Relaxed point defects in Li2ZnSi2Te2Se4 (P1)

Each is one defect in a periodic cell, named by the atoms that it adds and removes. Nearby atoms may have rearranged, and its site needn't be the most stable one. Unless it was free, the lattice is the bulk crystal's, which may come from another functional.

One interstitial Te atom (Li10Se20Si10Te11Zn5, charge -1, atomic moments summing to 0.5 μB), loosely relaxed in r2SCAN:
56
Lattice="3.7414 -6.1121 6.7132 10.3527 6.0607 -0.0194 -0.2415 12.1483 6.6145" pbc="T T T"
Se 8.06 5.954 2.228
Se 4.849 -0.056 2.414
Se 8.134 1.889 2.377
Te 4.616 3.8 2.398
Te 1.395 -2.199 2.455
Se 1.051 1.72 2.528
Te 8.077 9.871 2.754
Si 5.955 1.736 3.036
Si 9.212 7.59 3.123
Li 2.004 3.904 3.437
Li 9.11 3.985 3.411
Li 5.855 6.057 3.386
Li 2.661 0.04 3.633
Se 8.971 12.952 4.784
Si 7.848 9.689 5.557
Te 5.861 1.755 5.66
Te 8.998 7.399 5.682
Te 2.071 7.86 5.688
Te 12.825 1.785 5.752
Se 9.335 -0.366 5.891
Se 2.415 3.825 5.927
Se 5.686 5.725 5.899
Se 2.276 11.891 5.867
Se 9.461 3.737 5.97
Se 5.644 9.869 5.99
Se 9.23 16.48 5.984
Se 5.983 -2.267 6.064
Se 2.351 -0.261 6.2
Si 8.186 -2.207 6.524
Si 4.6 3.833 6.474
Si 1.043 10.109 6.479
Zn 8.026 14.399 6.496
Zn 11.443 7.915 6.646
Te 9.468 11.258 6.58
Si 11.606 3.852 6.668
Zn 4.58 7.773 6.692
Zn 5.006 -4.408 6.755
Zn 8.358 1.698 6.768
Se 5.178 -0.119 8.903
Li 13.056 6.286 9.001
Te 4.755 3.764 9.06
Se 8.421 5.943 9.055
Se 11.359 8.276 9.063
Te 7.874 9.694 9.09
Se 11.612 12.1 9.064
Se 8.229 1.892 9.227
Se 4.508 7.927 9.166
Si 6.038 1.686 9.784
Si 2.334 7.81 9.789
Si 9.24 7.842 9.84
Li 9.177 11.975 9.931
Li 6.092 6.076 10.007
Li 5.47 10.052 10.189
Li 12.6 10.136 10.209
Li 9.116 3.969 10.263
Te 9.224 7.853 12.448

One interstitial Li atom (Li11Se20Si10Te10Zn5, charge +1), relaxed in r2SCAN:
56
Lattice="3.7414 -6.1121 6.7132 10.3527 6.0607 -0.0194 -0.2415 12.1483 6.6145" pbc="T T T"
Se 8.166 6.126 2.28
Te 1.336 -2.155 2.384
Te 4.649 3.888 2.359
Se 1.076 1.965 2.456
Se 8.096 1.96 2.486
Si 9.243 7.885 2.992
Si 5.908 1.792 3.052
Li 2.61 0.118 3.33
Li 9.122 4.09 3.339
Li 5.885 6.172 3.282
Li 2.073 4.102 3.395
Te 2.092 7.889 5.641
Te 9.228 8.012 5.62
Te 5.77 1.781 5.67
Te 12.77 1.773 5.684
Se 9.442 3.731 5.848
Se 5.635 5.832 5.805
Se 2.063 11.887 5.847
Se 2.364 -0.268 5.855
Se 9.393 -0.331 5.891
Se 2.427 3.885 5.913
Se 5.733 9.942 5.888
Se 9.038 11.909 5.861
Se 9.08 16.053 5.857
Se 6.049 -2.222 5.954
Si 0.906 10.042 6.43
Si 8.228 -2.162 6.5
Si 4.596 3.915 6.474
Si 11.628 3.93 6.465
Si 7.899 10.064 6.453
Zn 7.976 13.992 6.64
Zn 4.959 -4.301 6.7
Zn 8.278 1.688 6.701
Li 8.034 5.705 6.675
Zn 4.588 7.92 6.696
Zn 11.741 7.876 6.688
Se 4.636 12.177 8.875
Se 11.6 12.168 8.897
Se 4.927 0.027 8.959
Te 4.752 3.905 9.035
Te 11.777 3.911 9.028
Te 8.057 9.947 9.019
Se 8.164 1.941 9.144
Se 8.238 6.04 9.138
Se 4.481 8.03 9.14
Se 11.507 7.99 9.137
Si 5.976 1.782 9.745
Si 2.284 7.865 9.705
Si 9.33 7.878 9.746
Li 9.338 12.229 9.986
Li 9.243 3.986 10.119
Li 5.924 6.186 10.087
Li 13.043 6.17 10.066
Li 5.475 10.166 10.078
Li 12.504 10.155 10.061
Te 9.186 7.845 12.342

One interstitial Zn atom (Li10Se20Si10Te10Zn6, charge +2), relaxed in r2SCAN:
56
Lattice="3.7414 -6.1121 6.7132 10.3527 6.0607 -0.0194 -0.2415 12.1483 6.6145" pbc="T T T"
Se 8.126 6.116 2.251
Te 4.632 3.859 2.353
Te 11.662 3.914 2.364
Se 1.051 1.952 2.461
Se 8.109 1.959 2.475
Si 5.922 1.777 3.026
Si 9.216 7.858 2.955
Li 2.633 0.104 3.278
Li 9.093 4.099 3.329
Li 5.875 6.132 3.293
Li 2.064 4.092 3.392
Te 9.26 8.016 5.627
Te 5.773 1.746 5.657
Te 12.699 1.804 5.68
Te 2.103 7.873 5.654
Se 2.386 -0.229 5.834
Se 9.086 16.02 5.833
Se 9.394 -0.333 5.893
Se 9.383 3.821 5.896
Se 2.506 3.96 5.917
Se 5.764 5.834 5.864
Se 5.726 9.935 5.86
Se 2.038 11.897 5.851
Se 9.06 11.871 5.867
Se 6.032 -2.218 5.969
Si 0.903 10.035 6.432
Si 8.217 -2.167 6.492
Si 4.671 3.883 6.509
Si 11.638 3.996 6.478
Si 7.874 10.067 6.466
Zn 7.993 13.965 6.628
Zn 4.921 -4.295 6.701
Zn 8.243 1.654 6.725
Zn 8.117 5.809 6.704
Zn 11.823 7.932 6.673
Zn 4.584 7.951 6.726
Se 4.671 12.154 8.842
Se 11.577 12.157 8.9
Se 4.937 0.021 8.955
Te 11.791 3.934 9.037
Te 7.997 9.932 9.026
Te 4.773 3.884 9.056
Se 8.212 6.032 9.119
Se 11.507 7.986 9.111
Se 8.18 1.913 9.159
Se 4.454 8.025 9.159
Si 2.244 7.865 9.694
Si 9.341 7.915 9.731
Si 5.993 1.759 9.764
Li 12.507 10.153 10.048
Li 9.315 12.211 9.983
Li 9.262 3.955 10.088
Li 5.867 6.186 10.105
Li 13.073 6.189 10.083
Li 5.413 10.155 10.111
Te 9.183 7.83 12.315

One interstitial Zn atom (Li10Se20Si10Te10Zn6, charge +1, atomic moments summing to 0.5 μB), relaxed in r2SCAN:
56
Lattice="3.7414 -6.1121 6.7132 10.3527 6.0607 -0.0194 -0.2415 12.1483 6.6145" pbc="T T T"
Se 8.145 6.1 2.244
Se 1.074 1.948 2.445
Te 4.64 3.865 2.371
Te 11.669 3.884 2.381
Se 8.099 1.953 2.474
Si 5.913 1.77 3.037
Si 9.24 7.84 2.963
Li 2.62 0.097 3.289
Li 9.085 4.088 3.341
Li 5.889 6.138 3.275
Li 2.068 4.088 3.399
Te 9.277 7.984 5.612
Te 5.745 1.741 5.653
Te 12.754 1.744 5.66
Te 2.094 7.869 5.66
Se 2.411 -0.201 5.831
Se 5.727 5.872 5.837
Se 9.076 16.019 5.831
Se 9.386 -0.298 5.907
Se 9.333 3.837 5.887
Se 2.487 3.979 5.919
Se 5.71 9.961 5.867
Se 2.066 11.889 5.853
Se 9.053 11.882 5.875
Se 6.023 -2.202 5.971
Si 0.898 10.041 6.439
Si 8.214 -2.146 6.495
Si 4.657 3.906 6.493
Si 11.644 3.998 6.466
Si 7.873 10.06 6.473
Zn 7.981 13.962 6.626
Zn 4.936 -4.302 6.687
Zn 8.218 1.692 6.71
Zn 8.081 5.809 6.68
Zn 11.827 7.929 6.664
Zn 4.571 7.976 6.716
Se 4.654 12.152 8.849
Se 11.577 12.151 8.888
Se 4.928 0.021 8.976
Te 4.766 3.889 9.059
Te 11.814 3.901 9.071
Se 8.217 6.024 9.1
Se 4.473 8.024 9.148
Se 11.52 7.981 9.102
Te 8.017 9.938 9.053
Se 8.172 1.918 9.156
Si 2.271 7.836 9.718
Si 9.349 7.903 9.723
Si 5.989 1.764 9.775
Li 12.499 10.152 10.046
Li 9.326 12.216 9.998
Li 9.276 3.954 10.092
Li 5.879 6.179 10.103
Li 13.054 6.165 10.094
Li 5.428 10.155 10.112
Te 9.181 7.849 12.3

One interstitial Si atom (Li10Se20Si11Te10Zn5, charge +4), loosely relaxed in r2SCAN:
56
Lattice="3.7414 -6.1121 6.7132 10.3527 6.0607 -0.0194 -0.2415 12.1483 6.6145" pbc="T T T"
Se 8.164 6.031 2.27
Te 1.395 -2.067 2.367
Se 1.125 1.954 2.419
Te 4.769 3.854 2.379
Se 8.107 1.778 2.492
Si 9.313 7.985 2.982
Si 5.917 1.711 3.12
Li 9.208 3.857 3.247
Li 2.112 4.145 3.359
Li 5.75 6.203 3.386
Li 2.665 0.17 3.485
Te 9.096 7.667 5.541
Te 1.9 7.951 5.61
Te 5.726 1.733 5.714
Te 12.924 1.892 5.67
Se 2.333 3.791 5.849
Se 9.385 3.831 5.755
Se 5.609 5.78 5.841
Se 9.111 11.625 5.83
Se 9.629 -0.307 5.937
Se 5.702 9.879 5.947
Se 9.019 16.152 5.871
Se 6.325 -2.06 5.956
Se 2.414 -0.39 5.959
Si 4.489 3.913 6.449
Si 7.897 9.803 6.413
Si 1.016 10.207 6.428
Si 11.471 3.957 6.536
Si 8.476 -2.326 6.568
Zn 4.523 7.831 6.635
Zn 5.324 -4.19 6.729
Si 11.85 -0.238 6.677
Zn 11.671 7.785 6.661
Zn 8.082 2.144 6.839
Zn 7.686 13.274 6.804
Se 8.465 5.945 8.768
Se 11.493 12.154 8.796
Se 4.842 -0.011 8.932
Se 4.597 12.154 8.89
Te 4.696 3.923 9.009
Te 8.031 9.742 8.988
Te 11.528 3.78 9.08
Se 4.434 7.984 9.12
Se 11.588 7.988 9.125
Se 8.057 1.928 9.215
Si 2.24 7.813 9.512
Si 9.412 7.725 9.633
Si 5.824 1.772 9.708
Li 6.135 6.145 9.763
Li 12.482 10.182 9.927
Li 9.302 12.021 9.916
Li 12.946 6.04 10.016
Li 5.481 10.128 10.052
Li 8.94 4.029 10.245
Te 9.165 7.646 12.267
Se 5.881 5.872 12.405

One interstitial Si atom (Li10Se20Si11Te10Zn5, charge +3, atomic moments summing to 0.6 μB), loosely relaxed in r2SCAN:
56
Lattice="3.7414 -6.1121 6.7132 10.3527 6.0607 -0.0194 -0.2415 12.1483 6.6145" pbc="T T T"
Se 8.162 6.057 2.292
Te 4.702 3.868 2.362
Se 1.115 1.922 2.464
Se 8.083 1.876 2.471
Si 9.291 7.973 2.998
Si 5.894 1.73 3.077
Li 9.182 3.919 3.341
Li 2.652 0.098 3.446
Li 2.087 4.112 3.393
Li 5.78 6.164 3.397
Te 2.03 7.837 5.621
Te 9.08 7.768 5.57
Te 5.72 1.717 5.678
Te 12.974 1.967 5.655
Se 9.366 3.804 5.835
Se 9.082 11.755 5.826
Se 6.162 -2.192 5.941
Se 2.35 -0.31 5.924
Se 9.34 -0.274 5.877
Se 2.372 3.852 5.889
Se 5.712 5.737 5.862
Se 5.687 9.908 5.907
Se 9.103 15.921 5.855
Si 7.876 9.927 6.404
Si 1.042 10.043 6.442
Si 8.318 -2.289 6.538
Si 4.544 3.895 6.457
Si 11.487 3.978 6.509
Si 11.781 -0.297 6.617
Zn 4.616 7.806 6.61
Zn 11.633 7.856 6.653
Zn 7.872 13.679 6.675
Zn 5.235 -4.302 6.767
Zn 8.154 1.908 6.772
Se 8.38 6.011 8.814
Se 4.885 -0.033 8.923
Se 11.538 12.102 8.935
Se 4.594 12.15 8.867
Te 4.742 3.873 9.022
Te 8.023 9.845 8.977
Te 1.141 9.994 8.992
Te 11.617 3.835 9.061
Se 4.474 7.953 9.095
Se 11.536 7.994 9.111
Se 8.118 1.901 9.188
Si 2.292 7.79 9.592
Si 9.352 7.79 9.646
Si 5.903 1.729 9.713
Li 6.093 6.118 9.858
Li 9.262 12.119 9.889
Li 12.987 6.103 10.012
Li 5.462 10.109 10.019
Li 12.546 10.1 9.982
Li 9.032 4.033 10.161
Te 9.186 7.738 12.281
Se 5.83 5.77 12.439

Se in place of one Li atom (Li9Se21Si10Te10Zn5, charge +1), relaxed in r2SCAN:
55
Lattice="3.7414 -6.1121 6.7132 10.3527 6.0607 -0.0194 -0.2415 12.1483 6.6145" pbc="T T T"
Se 8.279 6.05 2.221
Se 1.005 2.239 2.289
Te 4.634 3.925 2.336
Se 7.981 1.767 2.411
Se 4.568 0.047 2.506
Si 9.237 7.852 3
Si 5.854 1.872 3.137
Li 9.153 3.928 3.28
Li 5.992 6.169 3.292
Li 2.11 4.191 3.486
Se 2.658 0.616 3.859
Te 12.783 1.698 5.616
Te 2.125 7.827 5.589
Te 9.139 7.818 5.624
Te 5.799 1.812 5.703
Se 9.455 3.861 5.823
Se 5.727 5.764 5.812
Se 2.057 11.796 5.799
Se 9.082 11.817 5.805
Se 9.059 15.961 5.838
Se 6.059 -2.254 5.887
Se 9.383 -0.302 5.892
Se 5.745 9.93 5.929
Se 2.385 3.897 5.964
Se 2.556 -0.32 6.219
Si 11.606 3.808 6.449
Si 0.895 9.931 6.391
Si 7.942 9.975 6.422
Si 8.235 -2.156 6.456
Si 4.573 3.951 6.479
Zn 7.965 13.88 6.534
Zn 4.98 -4.378 6.557
Zn 4.648 7.819 6.629
Zn 8.351 1.806 6.675
Zn 11.629 7.919 6.732
Se 4.982 0.007 8.91
Se 8.26 6.039 8.896
Te 1.141 9.883 8.922
Se 11.569 12.039 8.873
Te 11.696 3.831 9.022
Te 4.752 3.87 9.039
Te 8.072 9.919 8.996
Se 8.212 1.938 9.133
Se 4.482 7.885 9.086
Se 11.483 7.955 9.174
Si 2.272 7.748 9.618
Si 6.017 1.768 9.71
Si 9.28 7.792 9.711
Li 6.022 6.102 10.017
Li 13.062 6.096 9.997
Li 5.462 9.99 10.011
Li 9.353 12.159 9.999
Li 9.132 4.067 10.135
Li 12.524 10.081 10.058
Te 9.153 7.82 12.327

Se in place of one Li atom (Li9Se21Si10Te10Zn5, charge +3), loosely relaxed in r2SCAN:
55
Lattice="3.7414 -6.1121 6.7132 10.3527 6.0607 -0.0194 -0.2415 12.1483 6.6145" pbc="T T T"
Se 8.247 6.071 2.124
Te 4.513 3.828 2.333
Se 7.92 1.817 2.397
Se 0.999 2.179 2.375
Si 9.181 7.832 3.029
Si 5.783 1.807 3.098
Li 5.908 6.098 3.204
Li 8.811 4.019 3.418
Se 2.614 0.311 3.515
Li 2.023 4.233 3.549
Te 2.169 7.836 5.562
Te 9.109 7.754 5.621
Te 12.823 1.553 5.732
Te 5.698 1.703 5.671
Se 5.749 5.696 5.753
Se 9.145 11.79 5.803
Se 6.058 -2.26 5.863
Se 9.402 3.714 5.855
Se 5.785 9.928 5.932
Se 2.162 11.846 5.917
Se 9.129 15.964 5.896
Se 2.435 -0.475 6.007
Se 9.408 -0.378 5.961
Se 2.353 3.866 6.015
Si 0.988 9.979 6.303
Si 7.985 9.95 6.421
Si 8.23 -2.232 6.46
Si 11.537 3.701 6.479
Si 4.57 3.905 6.451
Zn 4.722 7.79 6.495
Zn 7.985 13.823 6.522
Zn 5.013 -4.325 6.636
Zn 8.259 1.669 6.685
Zn 11.628 7.821 6.658
Se 11.186 13.097 8.718
Se 8.258 6.057 8.842
Se 4.964 0.017 8.867
Se 4.478 12.057 8.909
Te 11.73 3.846 9.027
Te 4.804 3.912 9.016
Se 4.599 7.835 9.04
Te 8.243 9.963 8.982
Te 11.326 15.832 8.986
Se 8.197 1.929 9.122
Se 11.525 7.853 9.111
Si 6.009 1.769 9.673
Si 9.326 7.769 9.683
Si 2.557 7.984 9.866
Li 13.101 6.08 10.014
Li 5.654 9.956 9.971
Li 9.133 4.077 10.108
Li 6.138 6.088 10.123
Li 12.629 9.842 10.084
Li 9.17 12.297 10.158
Te 9.201 7.781 12.295

Se in place of one Li atom (Li9Se21Si10Te10Zn5, charge -1), loosely relaxed in r2SCAN:
55
Lattice="3.7414 -6.1121 6.7132 10.3527 6.0607 -0.0194 -0.2415 12.1483 6.6145" pbc="T T T"
Te 4.451 3.696 2.3
Se 8.115 6.044 2.268
Se 1.044 1.931 2.45
Se 8.134 1.97 2.45
Si 5.938 1.768 2.99
Si 9.232 7.788 2.99
Li 5.762 5.953 3.247
Li 2.637 0.111 3.257
Li 9.135 4.08 3.4
Se 1.878 4.991 4.084
Te 5.789 1.761 5.618
Te 1.971 7.73 5.563
Te 9.12 7.836 5.628
Te 12.79 1.742 5.651
Se 2.355 -0.348 5.807
Se 5.73 5.741 5.784
Se 2.075 11.916 5.812
Se 9.111 16.034 5.81
Se 6.072 -2.286 5.857
Se 9.388 -0.36 5.89
Se 9.403 3.777 5.906
Se 5.698 9.837 5.86
Se 8.968 11.836 5.851
Se 2.432 3.807 6.287
Si 11.587 3.864 6.441
Si 0.968 10.018 6.372
Si 7.88 9.951 6.416
Si 8.245 -2.227 6.465
Si 4.686 3.9 6.534
Zn 4.535 7.745 6.548
Zn 8.007 13.984 6.601
Zn 4.958 -4.318 6.735
Zn 8.306 1.7 6.69
Zn 11.62 7.706 6.684
Se 4.911 0.188 8.633
Se 8.285 6.032 8.922
Se 4.723 12.077 8.896
Se 11.551 12.147 8.936
Te 11.784 3.833 9.008
Se 4.449 7.959 9.026
Te 8.135 9.881 8.983
Te 1.094 9.998 8.97
Te 4.89 3.983 9.084
Se 11.573 7.851 9.149
Se 8.204 1.865 9.16
Si 6.001 1.787 9.711
Si 9.378 7.767 9.701
Si 2.272 7.855 9.676
Li 5.557 10.026 9.988
Li 12.585 10.079 9.981
Li 9.294 12.209 9.997
Li 9.215 4.009 10.059
Li 13.231 5.952 10.084
Li 6.072 6.276 10.061
Te 9.239 7.804 12.296

Se in place of one Li atom (Li9Se21Si10Te10Zn5, charge -3), loosely relaxed in r2SCAN:
55
Lattice="3.7414 -6.1121 6.7132 10.3527 6.0607 -0.0194 -0.2415 12.1483 6.6145" pbc="T T T"
Te 4.62 3.52 2.312
Se 7.94 6.03 2.374
Se 0.975 1.843 2.513
Si 6.098 1.465 2.858
Si 9.151 7.741 3.02
Li 2.742 0.062 3.191
Li 9.053 3.969 3.315
Li 5.523 5.952 3.423
Li 9.665 11.931 3.362
Se 1.868 5.122 3.899
Te 5.813 1.794 5.342
Te 1.96 7.741 5.518
Te 12.797 1.736 5.67
Te 9.096 7.771 5.651
Se 2.343 -0.335 5.777
Se 9.403 3.729 5.84
Se 5.701 9.749 5.78
Se 8.979 11.753 5.768
Se 6.058 -2.273 5.914
Se 9.37 -0.367 5.94
Se 5.644 5.673 5.931
Se 9.081 16.112 5.876
Se 2.155 11.988 5.985
Se 2.406 3.837 6.179
Si 0.987 10.045 6.297
Si 11.574 3.873 6.393
Si 7.859 9.902 6.381
Si 8.239 -2.237 6.526
Zn 8.106 13.949 6.478
Zn 8.13 1.677 6.598
Zn 4.54 7.67 6.595
Zn 11.658 7.809 6.61
Zn 4.941 -4.286 6.802
Si 4.664 3.749 6.827
Se 4.859 0.461 8.55
Se 4.727 11.904 8.617
Se 8.257 6.039 8.943
Se 11.587 12.11 8.95
Se 8.044 13.932 8.892
Te 11.426 16.028 8.941
Te 11.804 3.839 8.972
Te 8.109 9.864 8.962
Se 8.114 1.95 9.076
Se 11.59 7.815 9.111
Se 4.439 8.008 9.073
Te 4.785 4.289 9.479
Si 5.912 2.066 9.696
Si 9.402 7.766 9.666
Si 2.26 7.852 9.69
Li 9.243 3.998 9.989
Li 5.521 10.078 10.038
Li 9.346 12.124 10.037
Li 12.521 10.034 10.064
Li 6.155 6.439 10.25
Te 9.285 7.837 12.249

Se in place of one Li atom (Li9Se21Si10Te10Zn5, charge +2, atomic moments summing to 0.6 μB), loosely relaxed in r2SCAN:
55
Lattice="3.7414 -6.1121 6.7132 10.3527 6.0607 -0.0194 -0.2415 12.1483 6.6145" pbc="T T T"
Se 8.208 6.056 2.185
Se 0.997 2.126 2.346
Te 4.587 3.85 2.339
Se 4.747 -0.05 2.377
Se 8.004 1.784 2.401
Si 9.187 7.818 3.027
Si 5.874 1.837 3.119
Li 5.909 6.133 3.27
Li 8.952 3.986 3.371
Li 2.047 4.18 3.468
Se 2.688 0.371 3.644
Te 12.797 1.65 5.641
Te 2.123 7.81 5.584
Te 9.109 7.775 5.634
Te 5.76 1.75 5.687
Se 5.728 5.732 5.801
Se 2.117 11.807 5.845
Se 9.112 11.79 5.79
Se 9.092 15.963 5.844
Se 6.058 -2.267 5.917
Se 9.394 -0.349 5.919
Se 2.38 3.842 5.926
Se 9.42 3.78 5.857
Se 5.756 9.924 5.92
Se 2.473 -0.394 6.102
Si 0.932 9.949 6.333
Si 7.95 9.96 6.416
Si 8.244 -2.206 6.464
Si 11.566 3.744 6.465
Si 4.569 3.919 6.463
Zn 7.995 13.848 6.514
Zn 4.992 -4.374 6.587
Zn 4.668 7.806 6.581
Zn 8.309 1.72 6.694
Zn 11.608 7.881 6.704
Se 11.542 12.24 8.802
Se 4.962 0.012 8.88
Se 8.28 6.045 8.87
Te 11.343 15.928 8.935
Te 11.731 3.838 9.023
Te 4.729 3.885 9.026
Te 8.146 9.936 8.985
Se 8.182 1.94 9.137
Se 4.528 7.947 9.066
Se 11.514 7.963 9.148
Si 5.987 1.774 9.697
Si 2.37 7.818 9.681
Si 9.311 7.787 9.693
Li 6.051 6.109 10.022
Li 13.068 6.12 9.995
Li 5.596 9.981 10.044
Li 12.453 10.167 9.999
Li 9.138 4.069 10.123
Li 9.346 12.2 10.051
Te 9.186 7.793 12.31

Se in place of one Li atom (Li9Se21Si10Te10Zn5, charge -2, atomic moments summing to 0.5 μB), relaxed in r2SCAN:
55
Lattice="3.7414 -6.1121 6.7132 10.3527 6.0607 -0.0194 -0.2415 12.1483 6.6145" pbc="T T T"
Te 4.549 3.571 2.311
Se 7.985 6.03 2.327
Se 0.996 1.846 2.487
Si 6.041 1.583 2.916
Si 9.174 7.744 3.003
Li 2.708 0.069 3.215
Li 9.078 4.026 3.349
Li 5.584 5.963 3.326
Li 9.658 11.922 3.412
Se 1.858 5.074 3.922
Te 5.808 1.794 5.458
Te 1.962 7.754 5.546
Te 9.105 7.804 5.636
Te 12.788 1.731 5.663
Se 2.357 -0.345 5.787
Se 5.666 5.72 5.841
Se 5.702 9.803 5.817
Se 8.98 11.786 5.822
Se 9.094 16.07 5.847
Se 6.056 -2.292 5.905
Se 9.373 -0.373 5.921
Se 9.41 3.753 5.868
Se 2.115 11.938 5.895
Se 2.4 3.815 6.18
Si 11.587 3.868 6.416
Si 7.869 9.922 6.407
Si 0.968 10.03 6.361
Si 8.237 -2.242 6.502
Zn 8.054 13.957 6.539
Zn 8.212 1.695 6.628
Zn 4.538 7.725 6.571
Zn 11.641 7.753 6.645
Si 4.645 3.853 6.666
Zn 4.945 -4.321 6.776
Se 4.872 0.369 8.567
Se 4.738 11.962 8.732
Se 8.269 6.029 8.936
Se 11.578 12.113 8.933
Te 11.81 3.833 8.992
Se 4.44 7.991 9.049
Te 8.115 9.863 8.981
Te 1.08 9.972 8.974
Se 7.991 14.009 8.973
Se 8.142 1.927 9.105
Se 11.583 7.813 9.13
Te 4.798 4.18 9.273
Si 5.937 1.973 9.692
Si 2.265 7.838 9.686
Si 9.392 7.762 9.679
Li 9.243 4.005 10.02
Li 5.536 10.047 10.038
Li 12.536 10.033 10.033
Li 9.333 12.145 10.018
Li 6.113 6.363 10.157
Te 9.26 7.814 12.274

Se in place of one Zn atom (Li10Se21Si10Te10Zn4, charge +2), relaxed in r2SCAN:
55
Lattice="3.7414 -6.1121 6.7132 10.3527 6.0607 -0.0194 -0.2415 12.1483 6.6145" pbc="T T T"
Se 8.199 6.096 2.166
Te 4.688 3.889 2.367
Se 8.078 1.928 2.454
Se 1.077 1.979 2.614
Si 9.148 7.851 3.044
Si 5.903 1.752 3.055
Li 5.951 6.165 3.337
Li 2.633 0.003 3.355
Li 9.043 4.07 3.371
Li 2.125 4.206 3.421
Te 12.646 1.67 5.623
Te 2.14 7.83 5.621
Te 9.116 7.796 5.638
Te 5.748 1.744 5.665
Se 9.339 -0.289 5.839
Se 5.721 5.734 5.844
Se 2.106 11.687 5.777
Se 9.079 11.811 5.841
Se 9.032 15.936 5.82
Se 2.391 -0.363 5.862
Se 9.422 3.738 5.86
Se 2.382 3.806 5.9
Se 5.755 9.886 5.866
Se 6.119 -2.101 5.977
Si 0.834 9.883 6.41
Si 7.928 9.965 6.428
Si 8.369 -2.185 6.534
Si 4.564 3.897 6.459
Si 11.571 3.891 6.479
Zn 4.694 7.816 6.648
Zn 7.945 13.845 6.617
Zn 8.24 1.75 6.726
Zn 11.673 7.785 6.656
Se 5.059 -4.288 6.765
Se 4.608 12.16 8.846
Se 4.894 0.009 8.918
Se 8.291 6.048 8.868
Se 11.591 12.128 8.908
Te 11.382 16.006 8.943
Te 4.743 3.867 9.027
Te 11.748 3.876 9.044
Te 8.076 9.918 8.998
Se 4.493 7.997 9.13
Se 11.514 7.958 9.107
Se 8.16 1.891 9.162
Si 2.296 7.849 9.625
Si 5.962 1.747 9.714
Si 9.323 7.809 9.668
Li 6.029 6.129 9.922
Li 9.298 12.206 9.926
Li 5.494 10.139 9.988
Li 12.524 10.077 10.016
Li 9.149 4.036 10.076
Li 13.027 6.143 10.054
Te 9.148 7.785 12.291

Se in place of one Zn atom (Li10Se21Si10Te10Zn4, charge +1, atomic moments summing to 0.6 μB), relaxed in r2SCAN:
55
Lattice="3.7414 -6.1121 6.7132 10.3527 6.0607 -0.0194 -0.2415 12.1483 6.6145" pbc="T T T"
Se 8.248 6.088 2.178
Te 4.71 3.911 2.36
Se 8.07 1.912 2.452
Se 1.118 2.013 2.677
Si 5.891 1.751 3.05
Si 9.185 7.864 3.036
Li 2.6 -0.011 3.34
Li 5.988 6.173 3.342
Li 9.053 4.047 3.386
Li 2.147 4.231 3.443
Te 12.692 1.697 5.609
Te 2.085 7.712 5.619
Te 9.086 7.806 5.641
Te 5.747 1.747 5.654
Se 2.139 11.578 5.679
Se 2.358 -0.365 5.844
Se 9.033 11.804 5.819
Se 9.04 15.908 5.794
Se 9.424 -0.242 5.857
Se 2.382 3.786 5.914
Se 9.354 3.822 5.895
Se 5.7 5.743 5.853
Se 5.713 9.886 5.873
Se 6.117 -2.044 6.014
Si 0.867 9.854 6.348
Si 11.537 3.867 6.425
Si 7.888 9.961 6.424
Si 8.368 -2.107 6.516
Si 4.564 3.889 6.463
Zn 11.641 7.769 6.65
Zn 7.936 13.856 6.608
Zn 8.252 1.771 6.696
Zn 4.617 7.815 6.652
Se 5.456 -4.261 6.948
Se 4.873 0.002 8.912
Se 8.285 6.051 8.896
Se 4.6 12.15 8.862
Se 11.594 12.122 8.876
Te 11.359 16.002 8.9
Te 11.732 3.849 9.004
Te 4.756 3.865 9.024
Te 8.053 9.918 8.998
Se 4.462 8.007 9.129
Se 11.498 7.967 9.106
Se 8.152 1.867 9.154
Si 2.256 7.858 9.641
Si 5.955 1.729 9.727
Si 9.31 7.819 9.684
Li 6.001 6.138 9.92
Li 9.321 12.198 9.929
Li 12.991 6.12 10.029
Li 5.468 10.127 10.031
Li 12.53 10.091 10.006
Li 9.139 4.017 10.08
Te 9.13 7.829 12.304

Se in place of one Si atom (Li10Se21Si9Te10Zn5, charge +2), loosely relaxed in r2SCAN:
55
Lattice="3.7414 -6.1121 6.7132 10.3527 6.0607 -0.0194 -0.2415 12.1483 6.6145" pbc="T T T"
Te 4.695 3.961 2.221
Se 8.177 6.083 2.192
Se 8.128 1.949 2.32
Se 1.075 1.921 2.43
Si 9.234 7.827 3.001
Se 5.888 1.754 3.115
Li 2.524 0.031 3.315
Li 2.14 4.006 3.31
Li 9.033 4.096 3.434
Li 6.016 6.15 3.452
Te 12.757 1.666 5.634
Te 2.095 7.75 5.636
Te 9.063 7.776 5.602
Se 9.035 11.787 5.692
Se 2.293 -0.383 5.819
Se 9.32 -0.305 5.833
Se 9.073 15.975 5.85
Se 6.027 -2.315 5.908
Se 2.433 3.709 5.861
Se 9.343 3.744 5.924
Se 5.75 5.522 5.909
Se 5.71 9.815 5.89
Se 2.098 11.767 5.876
Si 8.228 -2.198 6.36
Te 5.586 1.373 6.398
Si 11.544 3.807 6.427
Si 0.895 9.935 6.434
Si 7.903 9.944 6.374
Zn 7.981 13.864 6.451
Zn 11.573 7.753 6.597
Zn 4.929 -4.419 6.685
Si 4.511 3.801 6.699
Zn 4.716 7.673 6.65
Zn 8.315 1.711 6.845
Se 5.066 0.374 8.71
Se 4.603 12.151 8.703
Se 11.669 12.116 8.777
Se 8.256 6.087 8.869
Te 8.113 9.983 8.942
Te 11.804 3.849 8.984
Se 11.496 8.019 9.05
Te 11.358 15.947 8.983
Se 4.503 8.04 9.089
Te 4.7 4.067 9.238
Se 8.309 2 9.293
Si 9.31 7.845 9.625
Si 2.32 7.807 9.67
Si 6.131 2.077 9.854
Li 12.915 6.165 9.892
Li 9.42 12.228 9.924
Li 5.55 10.135 10.015
Li 9.285 4.19 10.125
Li 6.086 6.311 10.106
Li 12.403 10.127 10.093
Te 9.174 7.811 12.238
